Relaxed structures: amorphous SiO2/HfO2 with an oxide layer of 50% Sr and 50% Th

Each slab has the added oxide between SiO2 below and HfO2 above. Learned potentials melted, quenched and relaxed it. DFT then relaxed only its middle, for up to 12 steps.

A slab (Hf24O108Si24Sr4Th4), relaxed in r2SCAN:
164
Lattice="10.5 0 0 0 10.5 0 0 0 30" pbc="T T F"
O 0.076 7.246 5.414
O 2.615 6.814 5.59
O 7.717 6.801 5.943
O 3.907 4.44 5.995
O 5.443 2.107 6.081
O 6.523 4.466 6.131
O 1.752 9.341 6.056
O 3.986 0.092 6.24
O 5.176 6.732 6.232
Si 1.427 7.761 6.165
Si 9.23 7.217 6.343
Si 3.738 6.014 6.422
O 6.92 10.473 6.426
O 9.103 8.836 6.529
Si 5.208 3.607 6.558
Si 6.545 5.991 6.699
Si 5.449 0.635 6.76
Si 2.524 10.424 6.987
O 1.488 1.186 7.213
Si 8.323 10.082 7.197
O 9.348 0.839 7.399
O 10.342 3.313 7.428
O 9.539 5.99 7.387
O 1.266 7.563 7.782
Si 0.108 1.765 7.908
O 3.376 6.123 8.007
O 5.057 3.62 8.174
Si 10.142 4.735 8.208
O 6.45 5.825 8.35
O 5.37 0.556 8.379
O 2.964 9.984 8.506
O 7.96 9.428 8.623
O 1.083 5.178 8.818
Si 2.001 6.512 8.778
Si 5.653 4.68 9.237
Si 4.172 0.146 9.385
O 0.646 2.001 9.41
O 9.139 4.606 9.455
O 3.448 1.512 9.987
O 6.588 3.571 10.067
Si 8.527 10.038 10.092
O 8.071 1.135 10.185
O 10.174 10.077 10.325
Si 1.954 2.131 10.358
O 4.748 5.32 10.435
O 2.2 6.485 10.4
O 4.526 9.575 10.5
O 2.362 3.653 10.7
Si 7.446 2.487 10.939
Si 9.259 4.877 11.052
O 8.054 8.995 11.217
Si 1.853 5.123 11.34
O 6.281 7.165 11.291
O 1.973 9.233 11.414
O 0.273 4.965 11.532
O 8.624 6.284 11.508
O 1.43 1.277 11.623
O 8.651 3.446 11.598
Si 0.74 10.281 11.567
Si 4.999 6.335 11.781
Si 3.583 9.078 11.765
Si 7.691 7.57 11.938
O 3.908 7.526 12.057
O 6.645 1.944 12.193
Sr 4.546 3 12.264
O 2.558 5.119 12.764
O 3.948 10.098 12.934
O 10.409 10.267 12.957
O 5.189 5.383 13.054
O 7.648 7.787 13.524
Sr 8.765 1.928 13.665
Si 0.315 10.189 14.588
O 4.217 2.882 14.694
O 10.301 3.623 14.715
O 1.702 0.511 14.868
Th 3.52 4.965 14.886
O 0.544 8.627 14.876
O 7.715 3.537 15.118
Th 3.863 10.347 15.127
O 4.818 8.291 15.239
O 9.674 0.473 15.388
Si 9.092 4.223 15.59
O 8.944 5.872 15.634
Th 7.015 7.353 15.631
O 2.533 6.651 16.122
O 5.269 5.849 16.203
O 5.579 0.442 16.445
Th 0.314 7.14 16.442
Sr 0.742 2.167 16.531
Sr 5.99 2.862 16.49
O 2.392 4.015 16.829
O 8.858 8.301 17.003
O 2.999 9.264 17.01
O 9.466 3.789 17.137
Hf 4.149 7.532 17.116
O 6.055 8.336 17.483
O 0.734 8.399 18.3
Hf 5.606 10.217 18.287
O 0.402 5.806 18.539
O 7.274 4.664 18.608
O 3.842 6.005 18.623
Hf 9.309 9.447 18.611
O 0.403 0.401 18.67
O 3.72 0.638 18.666
Hf 2.188 4.601 18.672
O 5.942 1.941 18.773
O 7.57 10.489 18.777
Hf 9.227 4.427 19.049
Hf 2.257 9.696 18.989
O 4.179 8.612 19.141
O 0.807 3.231 19.263
O 3.697 3.471 19.426
Hf 5.57 4.408 19.561
O 8.912 2.73 20.001
O 9.292 8.229 20.074
Hf 7.322 1.49 20.31
Hf 0.241 1.609 20.33
Hf 4.155 1.721 20.322
Hf 0.327 7.043 20.294
Hf 3.728 7.075 20.409
O 2.037 8.323 20.505
O 5.611 0.297 20.748
O 2.163 0.705 20.685
O 9.466 5.533 20.726
O 2.167 5.712 20.672
O 9.165 0.399 20.79
O 5.423 5.887 20.784
O 5.834 3.031 20.92
O 7.403 1.616 22.448
O 0.41 6.868 22.432
O 3.893 6.869 22.433
O 7.403 6.863 22.43
O 0.406 1.621 22.451
O 3.897 1.621 22.45
O 0.405 4.339 22.643
O 3.905 4.34 22.644
O 7.404 4.334 22.634
O 0.408 9.593 22.634
O 3.903 9.593 22.634
O 7.405 9.589 22.627
Hf 2.155 0.212 22.931
Hf 5.655 0.206 22.926
Hf 9.156 0.206 22.927
Hf 9.155 5.45 22.917
Hf 2.154 5.456 22.922
Hf 5.655 5.451 22.917
Hf 0.405 2.869 24.038
Hf 3.904 2.87 24.037
Hf 7.405 2.867 24.034
Hf 0.407 8.116 24.018
Hf 3.903 8.118 24.019
Hf 7.405 8.115 24.013
O 2.154 1.574 24.413
O 5.655 1.571 24.404
O 9.155 1.569 24.406
O 2.153 6.824 24.397
O 5.653 6.822 24.384
O 9.156 6.819 24.385
O 2.155 9.266 24.45
O 5.657 9.262 24.445
O 9.153 9.259 24.443
O 2.155 4.019 24.456
O 5.658 4.016 24.456
O 9.151 4.014 24.455

A slab (Hf24O108Si24Sr4Th4), relaxed in r2SCAN:
164
Lattice="10.5 0 0 0 10.5 0 0 0 30" pbc="T T F"
O 3.533 9.895 5.5
O 1.272 0.677 5.589
O 3.287 2.171 5.556
O 3.229 7.18 5.849
O 9.991 2.781 5.943
Si 2.821 0.724 6.103
O 2.45 4.68 6.066
O 5.011 3.895 6.243
O 9.232 0.253 6.292
Si 0.002 1.269 6.35
O 7.404 2.807 6.399
Si 3.462 3.5 6.462
Si 3.416 8.642 6.53
Si 2.376 6.126 6.76
Si 8.826 3.444 6.87
O 0.836 6.633 6.922
O 8.62 5.064 6.969
Si 6.089 3.212 7.247
O 1.993 8.897 7.326
O 7.237 9.408 7.417
O 4.726 8.61 7.463
Si 8.752 9.887 7.591
O 3.221 0.674 7.709
O 6.768 6.92 7.663
O 9.786 8.64 7.764
O 0.48 1.343 7.909
Si 0.744 7.982 7.853
O 5.498 1.942 8.069
O 3.233 3.182 8.062
Si 7.53 5.58 8.085
Si 6.188 8.374 8.081
O 6.457 4.384 8.298
O 3.021 6.167 8.275
O 9.069 2.975 8.412
Si 3.953 1.817 8.611
O 8.807 0.345 8.911
Si 9.789 1.639 8.969
O 1.087 7.546 9.386
O 8.284 5.69 9.553
Si 2.562 6.925 9.659
O 6.105 8.573 9.687
O 3.55 8.149 10.036
O 3.799 1.778 10.181
O 10.358 1.749 10.431
Si 4.883 8.708 10.741
O 2.554 5.927 10.929
Si 8.258 5.418 11.173
O 6.205 1.895 11.283
O 4.725 10.201 11.281
Si 4.695 1.302 11.436
O 8.046 3.814 11.626
O 6.885 6.133 11.656
Si 10.267 1.097 11.934
O 9.486 5.958 12.04
O 5.141 7.933 12.12
Si 7.437 2.417 12.197
O 0.093 10.055 12.214
O 8.672 1.405 12.346
Si 2.959 5.749 12.474
O 0.831 1.997 12.714
O 4.591 5.449 12.655
Si 5.804 6.594 12.723
O 3.982 1.706 12.804
O 2.326 4.462 13.165
Sr 10.412 4.028 13.371
O 2.594 7.07 13.377
Sr 9.598 8.215 13.364
O 6.712 2.503 13.695
Sr 1.959 0.271 13.837
O 6.294 6.91 14.199
Th 4.087 3.425 14.35
O 8.24 9.654 14.755
O 8.453 3.82 15.009
Si 3.014 7.107 14.981
O 10.281 1.632 15.125
Si 7.149 2.886 15.253
O 0.537 9.428 15.303
Sr 5.949 9.915 15.311
O 3.901 5.769 15.375
O 3.731 8.516 15.353
O 4.559 1.471 15.53
O 5.957 3.917 15.697
O 0.112 4.556 15.976
O 1.745 6.957 15.961
Hf 9.474 10.494 15.957
O 2.604 3.277 16.059
O 7.513 1.644 16.24
Si 9.034 4.72 16.275
O 8.21 6.085 16.264
Th 5.942 6.413 16.444
Hf 0.712 2.468 16.634
O 1.957 0.898 16.812
O 6.784 8.447 17.167
Th 1.856 8.983 17.218
Hf 3.867 1.78 17.337
O 8.547 3.969 17.68
O 9.867 9.35 17.738
O 9.808 1.374 17.787
Th 2.317 5.309 17.762
O 4.055 6.99 18.063
O 3.803 10.447 18.235
O 5.757 2.028 18.288
O 0.753 3.643 18.274
O 3.639 3.512 18.442
Hf 7.796 1.984 18.476
O 5.978 5.227 18.48
O 1.329 7.192 18.523
O 9.205 6.753 18.63
Hf 8.125 8.569 18.643
O 7.972 0.065 19.119
Hf 7.881 5.286 19.183
O 1.461 9.625 19.432
Hf 10.209 0.151 19.668
O 6.938 7.233 19.728
Hf 5.157 3.429 19.85
O 7.216 3.421 19.861
Hf 4.952 7.004 19.881
Hf 3.133 0.052 20.084
O 1.509 1.507 20.063
O 1.46 5.199 20.113
Hf 0.15 6.806 20.069
Hf 0.645 3.292 20.216
O 9.454 1.972 20.369
O 9.529 8.741 20.427
O 4.141 1.784 20.547
O 4.303 5.237 20.525
O 3.997 8.711 20.517
O 9.393 5.152 20.573
O 5.395 0.005 22.178
O 0.149 3.497 22.195
O 5.396 3.502 22.179
O 0.148 6.999 22.196
O 5.397 7.004 22.175
O 0.147 10.495 22.193
O 2.868 -0.001 22.374
O 8.121 0.008 22.385
O 2.871 3.502 22.377
O 8.123 3.505 22.384
O 2.868 7.002 22.372
O 8.125 7.007 22.384
Hf 3.988 1.751 22.66
Hf 9.239 1.755 22.679
Hf 3.987 5.254 22.659
Hf 9.239 5.255 22.68
Hf 3.987 8.752 22.657
Hf 9.239 8.758 22.678
Hf 6.647 0.007 23.767
Hf 1.408 3.499 23.774
Hf 6.649 3.506 23.767
Hf 1.407 7 23.774
Hf 6.649 7.007 23.764
Hf 1.406 10.498 23.772
O 0.116 1.749 24.148
O 5.358 1.758 24.135
O 5.356 5.259 24.134
O 5.356 8.756 24.131
O 2.558 1.748 24.192
O 7.799 1.758 24.202
O 0.111 5.247 24.152
O 2.554 5.253 24.192
O 7.796 5.257 24.197
O 2.556 8.747 24.192
O 0.112 8.755 24.151
O 7.796 8.758 24.197

A slab (Hf24O108Si24Sr4Th4), relaxed in r2SCAN:
164
Lattice="10.5 0 0 0 10.5 0 0 0 29" pbc="T T F"
O 6.418 1.572 5.229
O 4.098 6.416 5.23
O 6.151 4.342 5.255
O 1.29 6.825 5.274
O 8.534 3.008 5.402
O 9.166 7.465 5.374
O 7.341 9.453 5.535
O 0.769 2.7 5.801
Si 6.956 3.012 5.798
O 6.619 6.899 5.806
O 4.811 10.078 5.794
O 10.021 4.987 5.864
Si 5.498 5.743 5.862
Si 6.309 0.128 5.988
Si 10.364 6.546 6.004
Si 2.75 7.057 5.969
Si 7.791 7.989 6.089
Si 9.867 3.431 6.209
O 2.774 8.665 6.2
O 2.642 0.963 6.259
Si 3.431 10.082 6.622
Si 2.055 2.389 6.757
O 3.116 3.634 6.777
O 6.863 2.955 7.431
O 5.06 5.32 7.368
O 2.64 6.227 7.363
O 6.517 0.387 7.573
O 10.346 6.828 7.615
Si 3.524 4.917 7.721
O 8.091 8.083 7.696
O 9.66 3.035 7.784
O 3.594 10.123 8.229
O 1.585 2.335 8.315
Si 6.589 1.735 8.459
Si 9.029 7.041 8.535
O 8.13 5.674 8.709
O 3.733 7.607 9.112
O 7.958 1.674 9.335
Si 9.362 2.558 9.304
O 3.219 4.798 9.278
Si 3.299 9.109 9.446
O 5.397 1.98 9.558
O 1.682 9.134 9.761
Si 3.159 6.297 9.898
O 9.75 7.698 9.863
Si 7.786 4.979 10.177
O 10.29 1.724 10.291
O 8.951 3.858 10.308
O 6.333 4.276 10.252
Sr 2.116 1.63 10.387
O 1.658 6.602 10.404
Si 0.744 7.961 10.474
O 4.132 9.624 10.755
Si 5.664 2.929 10.91
O 4.331 6.123 10.977
O 7.835 6.052 11.428
O 4.138 3.226 11.509
O 6.285 8.184 11.725
O 0.632 8.348 12.011
O 6.541 2.314 12.08
Si 4.941 9.071 12.075
Sr 8.881 1.725 12.25
Si 4.282 6.326 12.528
Si 7.017 6.947 12.522
O 1.813 2.878 12.728
Si 3.232 3.571 12.834
O 3.933 7.893 12.793
O 3.211 5.256 13.117
O 5.756 5.993 13.135
O 9.414 9.987 13.159
O 5.191 10.152 13.182
O 1.561 0.029 13.339
Si 0.426 9.367 13.259
O 7.762 7.352 13.881
O 3.893 3.126 14.236
Sr 5.777 1.66 14.444
O 0.353 8.481 14.624
O 8.223 1.272 14.832
Th 1.782 1.664 15.055
Sr 4.024 8.94 15.074
O 7.834 3.712 15.226
Th 8.502 9.466 15.231
O 10.288 3.017 15.505
O 2.496 7.061 15.521
Th 3.667 5.192 15.695
O 3.545 0.604 15.802
Si 8.772 2.493 15.751
O 10.454 0.265 15.902
Th 7.516 5.797 15.911
O 2.063 3.791 16.149
O 5.392 6.961 16.1
O 9.211 7.263 16.171
O 6.164 10.202 16.171
Hf 0.746 7.477 16.395
O 5.587 4.15 16.479
O 8.855 2.107 17.402
Hf 0.456 3.901 17.41
O 9.085 4.907 17.492
O 1.188 5.828 17.559
O 1.088 8.981 17.645
O 8.794 9.498 17.555
Hf 4.955 0.237 17.684
O 1.113 1.903 17.69
O 3.818 8.933 17.692
Hf 10.471 0.209 17.89
O 3.86 2.1 17.876
O 4.031 5.53 18.01
Hf 5.155 7.413 18.109
O 7.015 6.587 18.236
Hf 5.194 3.55 18.337
O 6.28 1.674 18.473
O 6.171 9.132 18.783
O 1.478 3.854 19.226
Hf 2.484 1.981 19.336
Hf 8.014 2.207 19.309
O 6.878 3.996 19.337
Hf 8.349 5.45 19.291
Hf 8.039 8.963 19.296
Hf 2.465 5.655 19.374
Hf 2.477 9.018 19.35
O 1.322 0.218 19.524
O 3.896 0.256 19.724
O 8.991 0.334 19.699
O 1.518 7.33 19.72
O 9.346 3.697 19.825
O 4.063 7.308 19.827
O 9.077 7.305 19.805
O 3.921 3.748 19.889
O 2.775 2.038 21.461
O 8.025 2.038 21.464
O 2.775 5.54 21.461
O 8.025 5.539 21.463
O 2.775 9.038 21.46
O 8.025 9.036 21.463
O 0.052 2.035 21.663
O 5.304 2.037 21.659
O 0.053 5.535 21.661
O 5.304 5.536 21.658
O 0.053 9.036 21.66
O 5.303 9.038 21.657
Hf 4.192 0.288 21.945
Hf 9.442 0.283 21.948
Hf 4.192 3.788 21.944
Hf 9.441 3.784 21.949
Hf 4.191 7.287 21.943
Hf 9.44 7.285 21.948
Hf 1.528 2.035 23.048
Hf 6.777 2.036 23.048
Hf 1.528 5.534 23.048
Hf 6.778 5.536 23.048
Hf 1.529 9.034 23.047
Hf 6.776 9.036 23.047
O 2.825 0.286 23.417
O 8.074 0.285 23.421
O 2.823 3.787 23.416
O 8.073 3.788 23.422
O 2.825 7.287 23.419
O 8.074 7.287 23.423
O 0.383 0.284 23.473
O 5.632 0.287 23.47
O 0.383 3.785 23.476
O 5.632 3.788 23.472
O 0.384 7.285 23.473
O 5.633 7.287 23.47

A slab (Hf24O108Si24Sr4Th4), relaxed in r2SCAN:
164
Lattice="10.5 0 0 0 10.5 0 0 0 30" pbc="T T F"
O 5.259 4.156 5.541
O 2.559 4.74 5.471
O 4.433 6.752 5.485
O 10.474 4.151 5.808
Si 4.066 5.213 5.919
O 2.59 8.597 5.918
O 5.955 1.586 6.026
O 5.133 9.379 5.981
O 7.864 3.404 6.219
O 10.284 9.016 6.196
Si 4.122 8.143 6.324
Si 6.244 3.152 6.405
Si 1.242 4.993 6.423
O 0.971 6.608 6.454
O 7.634 10.082 6.482
Si 6.064 0.06 6.639
Si 1.165 8.214 6.625
Si 9.262 3.897 6.883
Si 8.955 9.348 7.122
O 3.843 5.244 7.518
O 9.126 5.378 7.525
O 8.441 7.936 7.695
O 4.256 7.725 7.922
O 5.896 3.523 7.951
O 1.379 4.453 7.974
O 5.434 0.229 8.139
O 9.848 2.943 8.098
O 1.408 8.662 8.159
O 6.817 6.023 8.299
O 9.446 10.3 8.336
Si 8.358 6.497 8.375
Si 3.867 6.323 8.712
Si 6.134 4.733 9.012
Si 0.545 3.571 9.072
Si 5.89 0.652 9.598
O 7.482 1.031 9.633
O 2.635 6.761 9.616
O 4.846 5.497 9.707
Si 1.751 8.132 9.672
Si 8.781 0.048 9.801
O 8.716 6.442 9.91
O 1.15 2.407 10.008
O 0.151 4.756 10.113
O 5.027 1.9 10.179
O 6.694 3.921 10.365
O 0.433 7.559 10.376
O 5.644 9.789 10.422
O 8.197 9.178 10.459
O 2.503 9.259 10.6
Si 10.109 6.179 10.676
O 9.889 0.649 10.791
Si 6.769 8.884 11.187
Si 0.53 1.656 11.329
Si 5.709 2.908 11.28
O 6.324 7.368 11.293
O 1.729 0.829 12.061
Si 2.627 9.963 12.079
O 4.877 3.897 12.212
O 9.841 6.083 12.213
O 6.255 1.748 12.378
O 10.376 2.678 12.39
O 4.121 10.455 12.621
O 6.735 9.592 12.655
Th 5.634 5.969 12.876
Si 5.705 0.285 13.006
O 2.027 8.9 13.144
O 8.152 4.138 13.449
Si 9.558 3.276 13.681
Hf 9.237 6.124 14.078
O 7.338 6.758 14.077
O 10.48 4.407 14.42
O 10.365 7.737 14.416
O 4.698 7.373 14.461
O 5.98 0.537 14.57
O 9.014 2.082 14.625
Si 1.211 8.588 14.55
O 5.685 4.764 14.866
Th 6.741 2.775 15.041
O 1.01 9.973 15.31
O 2.209 7.586 15.431
Si 3.779 7.963 15.645
Sr 2.519 1.243 15.652
O 3.934 9.555 15.94
O 8.779 5.88 16.099
Th 6.651 6.252 16.32
Sr 9.705 0.469 16.437
O 4.768 1.862 16.39
O 7.562 1.459 16.792
Sr 0.467 4.97 16.754
O 0.733 2.417 16.913
Th 5.821 10.451 16.912
O 4.368 7.239 17.007
O 6.852 3.981 17.235
O 7.295 8.516 17.23
Hf 7.821 2.757 18.517
Sr 4.2 2.896 18.462
O 9.553 3.96 18.627
O 2.12 4.097 18.616
O 2.35 1.307 18.781
O 9.434 1.38 18.823
O 6.16 6.65 18.834
O 9.709 9.181 18.777
O 6.165 1.524 18.904
Hf 0.736 2.613 18.921
O 2.328 6.657 18.889
O 9.613 6.658 18.937
Hf 4.153 7.742 18.995
Hf 7.982 7.955 19.052
O 5.271 9.447 19.118
O 2.624 9.082 19.264
Hf 0.797 8.007 19.463
O 7.499 4.145 20.124
O 4.301 4.426 20.282
Hf 2.353 5.194 20.325
Hf 9.423 5.178 20.343
Hf 9.463 0.109 20.403
Hf 2.379 0.225 20.423
O 7.697 9.435 20.353
Hf 6.088 0.302 20.461
Hf 6.003 5.454 20.484
O 0.639 4.11 20.636
O 0.706 1.437 20.822
O 4.332 6.933 20.842
O 0.677 9.434 20.832
O 4.216 1.103 20.892
O 7.803 1.401 20.941
O 0.736 6.645 20.931
O 7.801 6.666 20.875
O 2.492 0.254 22.554
O 5.99 0.254 22.554
O 9.493 0.254 22.554
O 2.49 5.505 22.552
O 5.992 5.505 22.552
O 9.493 5.505 22.551
O 2.492 2.779 22.746
O 5.992 2.78 22.748
O 9.489 2.78 22.746
O 2.491 8.031 22.744
O 5.991 8.031 22.747
O 9.491 8.031 22.746
Hf 0.74 1.665 23.035
Hf 4.241 1.665 23.037
Hf 7.74 1.665 23.037
Hf 0.74 6.915 23.034
Hf 4.241 6.916 23.034
Hf 7.741 6.916 23.035
Hf 2.492 4.251 24.135
Hf 5.992 4.252 24.135
Hf 9.491 4.252 24.135
Hf 2.491 9.501 24.136
Hf 5.992 9.501 24.137
Hf 9.492 9.501 24.137
O 0.742 0.296 24.511
O 4.241 0.295 24.512
O 7.741 0.294 24.511
O 0.74 5.546 24.509
O 4.24 5.545 24.509
O 7.743 5.545 24.508
O 0.74 3.104 24.558
O 4.241 3.104 24.561
O 7.741 3.103 24.564
O 0.742 8.353 24.56
O 4.24 8.353 24.561
O 7.742 8.353 24.562

A slab (Hf24O108Si24Sr4Th4), relaxed in r2SCAN:
164
Lattice="10.5 0 0 0 10.5 0 0 0 29" pbc="T T F"
O 8.712 0.802 5.053
O 3.571 0.845 5.221
O 0.924 1.578 5.168
O 3.072 6.178 5.209
O 9.361 3.34 5.295
O 2.744 3.464 5.309
O 8.337 8.736 5.495
O 6.132 10.405 5.452
Si 9.87 1.815 5.633
O 0.664 5.128 5.617
Si 2.43 1.911 5.737
O 8.807 6.131 5.705
O 4.128 8.732 5.679
Si 7.721 10.218 5.797
Si 2.249 4.91 5.858
Si 9.651 4.77 6.039
Si 4.583 10.281 5.978
Si 3.612 7.319 6.265
Si 8.448 7.494 6.535
O 4.711 6.505 7.144
O 9.931 1.533 7.237
O 7.008 7.413 7.229
O 2.352 7.602 7.275
O 2.51 1.845 7.364
O 7.852 10.403 7.409
O 2.392 4.998 7.482
O 4.439 0.126 7.581
O 9.295 4.494 7.612
O 9.434 7.773 7.813
O 7.606 2.42 7.905
O 6.715 4.896 7.993
Si 6.062 6.389 8.004
Si 8.604 1.15 8.09
Si 2.115 6.365 8.314
Si 3.667 1.329 8.383
Si 7.96 3.932 8.364
O 4.771 2.489 8.759
O 0.604 6.175 8.848
Si 10.018 7.295 9.198
O 5.755 6.897 9.528
O 8.838 0.866 9.629
O 3.006 6.367 9.673
O 3.293 1.168 9.994
O 8.123 4.12 9.979
O 8.699 6.855 10.037
O 0.339 8.318 10.148
Si 4.365 2.478 10.318
O 3.692 3.905 10.532
Si 3.232 5.37 10.919
Si 5.371 7.32 11.042
O 10.206 3.695 11.414
O 5.354 2.093 11.486
Si 8.668 4.127 11.494
O 4.688 8.663 11.476
Si 8.341 7.026 11.595
Sr 7.983 0.722 11.723
Si 0.289 8.637 11.733
O 0.565 10.234 11.719
O 1.91 5.058 11.79
O 4.455 6.084 11.76
O 6.784 7.255 11.904
O 1.616 2.22 12.042
O 9.193 8.299 12.183
Si 1.051 3.75 12.285
O 8.752 5.611 12.28
O 7.749 3.187 12.392
Sr 4.037 0.158 12.513
Si 0.907 0.935 12.735
O 1.174 7.81 12.773
O 9.984 1.326 13.383
O 6.21 0.805 13.615
O 3.739 2.573 13.824
Th 5.894 2.911 13.77
O 1.899 0.372 13.859
O 0.878 4.038 13.854
Sr 4.287 7.125 14.234
Th 0.501 6.547 14.645
O 3.926 9.4 14.925
Si 9.573 1.076 14.969
O 8.581 2.373 15.131
O 2.429 5.91 15.051
O 8.818 10.2 15.119
O 4.703 4.574 15.191
Th 2.617 3.527 15.429
Sr 6.505 9.959 15.511
Hf 2.4 10.282 15.702
O 0.388 1.331 15.949
O 1.013 8.589 15.96
O 7.291 4.434 16.095
O 10.364 5.125 16.133
O 3.46 1.435 16.391
Si 7.8 2.955 16.407
O 5.774 7.619 16.391
O 6.452 1.958 16.461
Th 5.431 5.264 17.228
O 8.828 2.863 17.706
O 3.762 3.543 17.746
O 1.663 10.365 17.741
O 1.087 3.375 17.87
O 1.253 6.703 17.931
O 3.821 6.863 17.943
O 9.293 7.069 17.864
Hf 0.356 8.571 17.885
Hf 4.993 1.812 17.959
O 4.519 10.219 18.041
O 9.557 10.289 17.997
Hf 0.268 1.493 18.085
Hf 10.474 5.189 18.082
Hf 5.255 8.281 18.219
O 6.202 3.587 18.618
O 7.094 8.883 18.835
O 6.3 6.526 18.942
O 6.845 1.249 19.175
Hf 8.109 7.044 19.445
Hf 7.836 3.075 19.523
Hf 2.588 3.452 19.477
Hf 2.61 6.718 19.514
O 1.609 8.633 19.524
Hf 2.872 10.3 19.452
Hf 8.247 10.342 19.505
O 1.601 1.52 19.61
O 8.924 5.015 19.631
O 4.084 1.673 19.833
O 1.327 5.044 19.76
O 9.381 1.639 19.921
O 3.887 5.053 19.995
O 4.097 8.545 19.994
O 9.357 8.603 20.04
O 2.88 3.323 21.601
O 8.135 3.341 21.601
O 2.886 6.812 21.607
O 8.138 6.84 21.6
O 2.88 10.335 21.61
O 8.132 10.329 21.609
O 0.157 3.334 21.803
O 5.409 3.332 21.789
O 0.165 6.835 21.8
O 5.411 6.828 21.791
O 0.158 10.331 21.815
O 5.404 10.333 21.805
Hf 4.288 1.583 22.091
Hf 9.546 1.584 22.093
Hf 4.29 5.078 22.085
Hf 9.545 5.087 22.087
Hf 4.297 8.578 22.089
Hf 9.545 8.581 22.098
Hf 1.629 3.33 23.19
Hf 6.874 3.336 23.181
Hf 1.629 6.826 23.192
Hf 6.879 6.831 23.181
Hf 1.63 10.33 23.199
Hf 6.877 10.334 23.189
O 0.478 1.584 23.624
O 2.919 1.583 23.567
O 5.726 1.589 23.614
O 8.165 1.59 23.555
O 0.476 5.084 23.619
O 2.919 5.069 23.561
O 5.724 5.083 23.611
O 8.166 5.09 23.552
O 0.48 8.576 23.629
O 2.921 8.573 23.555
O 5.73 8.579 23.613
O 8.169 8.582 23.565

A slab (Hf24O108Si24Sr4Th4), relaxed in r2SCAN:
164
Lattice="10.5 0 0 0 10.5 0 0 0 29" pbc="T T F"
O 4.519 5.859 5.136
O 4.384 8.617 5.237
O 6.736 7.377 5.275
O 4.951 3.143 5.47
O 8.844 5.83 5.613
O 5.227 0.574 5.672
Si 5.155 7.275 5.659
O 8.979 3.137 5.812
O 2.621 10.382 5.925
O 0.638 4.596 6.069
Si 4.517 4.554 6.127
Si 4.161 9.939 6.144
Si 8.043 7.101 6.21
O 8.569 0.456 6.318
Si 9.541 4.578 6.329
O 9.036 8.365 6.272
O 1.422 2.11 6.38
Si 5.426 1.963 6.487
Si 8.461 1.982 6.834
O 3.075 4.313 6.82
Si 1.624 3.633 6.934
Si 1.598 0.597 6.96
O 6.899 2.22 7.053
Si 9.264 9.726 7.108
O 5.689 4.797 7.234
O 0.322 10.137 7.153
O 5.017 7.252 7.285
O 7.51 6.721 7.707
O 4.508 1.939 7.841
O 4.37 9.854 7.784
O 9.303 4.631 7.962
Si 6.006 6.187 8.006
O 9.339 2.092 8.215
O 2.257 0.732 8.439
O 1.1 3.578 8.487
Si 3.866 0.668 8.625
O 8.564 9.489 8.575
Si 10.008 3.449 8.847
O 5.707 6.113 9.573
O 2.931 5.603 9.729
O 0.261 6.045 9.956
O 4.48 0.538 10.133
Si 8.407 9.722 10.209
O 9.476 3.656 10.301
O 7.232 0.398 10.374
Sr 8.512 6.09 10.353
Si 4.289 6.103 10.47
Si 1.561 5.547 10.67
O 3.98 7.695 10.802
O 9.742 0.006 10.869
O 8.044 8.421 11.042
O 1.637 9.228 10.953
Si 5.778 0.864 11.062
O 5.993 2.417 11.356
O 1.485 4.075 11.367
O 1.382 1.356 11.636
Si 2.622 8.092 11.627
O 4.581 5.119 11.668
Si 0.71 10.375 11.659
Th 8.375 2.523 11.783
O 1.862 6.672 11.912
O 7.577 4.511 12.238
Si 1.283 2.838 12.41
O 5.849 0.126 12.559
O 10.238 2.867 12.959
O 3.103 8.789 12.986
O 0.415 9.893 13.198
Th 5.644 4.212 13.353
O 2.416 3.063 13.531
Sr 6.963 8.27 13.515
O 7.278 2.135 13.768
O 5.474 6.365 13.828
Si 6.128 0.968 13.997
O 4.832 1.818 14.411
Si 3.287 8.592 14.567
Sr 0.919 5.623 14.813
Si 0.751 10.242 14.778
O 0.909 1.331 14.92
O 9.059 6.927 14.905
O 4.811 8.774 15.005
O 6.85 10.461 15.015
O 2.925 7.106 15.099
O 2.269 9.701 15.242
Sr 9.065 1.942 15.513
Th 2.861 2.223 15.615
O 6.01 4.688 15.727
Hf 4.868 6.566 15.707
O 10.069 9.762 15.723
O 10.063 4.042 15.906
O 3.004 4.381 15.883
O 6.698 7.481 16.064
Si 8.256 6.986 16.252
Th 6.3 9.713 17.201
O 4.308 0.478 17.288
O 8.242 5.713 17.31
O 8.601 8.149 17.421
O 8.327 0.397 17.491
O 1.258 0.417 17.606
O 1.395 3.034 17.635
O 4.617 3.119 17.644
O 8.091 3.117 17.637
O 1.159 5.627 17.599
O 4.636 5.703 17.616
O 4.43 8.265 17.554
O 1.214 8.385 17.718
Hf 6.367 4.342 17.757
Hf 9.999 4.366 17.8
Hf 10.045 9.719 17.854
Hf 2.901 4.513 17.992
Hf 2.852 9.664 18.027
O 6.34 0.655 19.062
Hf 8.139 1.724 19.137
Hf 1.189 1.765 19.211
Hf 4.653 1.78 19.166
O 6.504 5.833 19.212
Hf 1.123 7.007 19.167
Hf 8.189 7.029 19.21
Hf 4.715 7.069 19.19
O 9.856 5.893 19.337
O 9.943 0.639 19.376
O 2.92 5.967 19.427
O 2.951 0.619 19.482
O 9.971 3.143 19.538
O 6.463 8.38 19.458
O 6.383 3.142 19.598
O 9.888 8.45 19.602
O 2.945 3.202 19.653
O 2.976 8.457 19.655
O 1.188 2.036 21.29
O 4.68 2.034 21.291
O 8.175 2.034 21.292
O 1.184 7.292 21.265
O 4.678 7.288 21.269
O 8.176 7.289 21.266
O 1.184 4.563 21.475
O 4.68 4.561 21.485
O 8.181 4.56 21.48
O 1.187 9.819 21.463
O 4.689 9.817 21.466
O 8.184 9.818 21.464
Hf 2.936 8.7 21.745
Hf 6.435 8.699 21.747
Hf 9.935 8.703 21.743
Hf 2.932 3.445 21.777
Hf 6.429 3.446 21.778
Hf 9.933 3.448 21.773
Hf 1.187 0.779 22.867
Hf 4.687 0.778 22.87
Hf 8.185 0.778 22.869
Hf 1.184 6.041 22.854
Hf 4.68 6.041 22.861
Hf 8.182 6.04 22.856
O 9.934 2.074 23.242
O 2.929 7.332 23.222
O 6.429 7.333 23.224
O 9.931 7.333 23.215
O 2.934 2.073 23.252
O 6.429 2.075 23.253
O 2.929 4.89 23.297
O 6.432 4.893 23.296
O 9.934 4.893 23.29
O 2.938 10.129 23.281
O 6.439 10.13 23.287
O 9.936 10.13 23.281
